Relaxed crystal structures

Nb6Co7As7 (R3), relaxed in r2SCAN:
{"group": "R3", "cell": {"a": 10.548, "c": 9.759}, "sites": [["Nb", "9b", 0.4268, 0.1396, -0.0007], ["Nb", "9b", 0.5723, 0.8587, 0.0007], ["Co", "3a", 0, 0, 0.2617], ["Co", "9b", 0.4166, 0.1348, 0.2453], ["Co", "9b", 0.5721, 0.8592, 0.251], ["As", "3a", 0, 0, 0.5019], ["As", "9b", 0.4391, 0.1523, 0.4929], ["As", "9b", 0.5617, 0.8489, 0.5065]]}
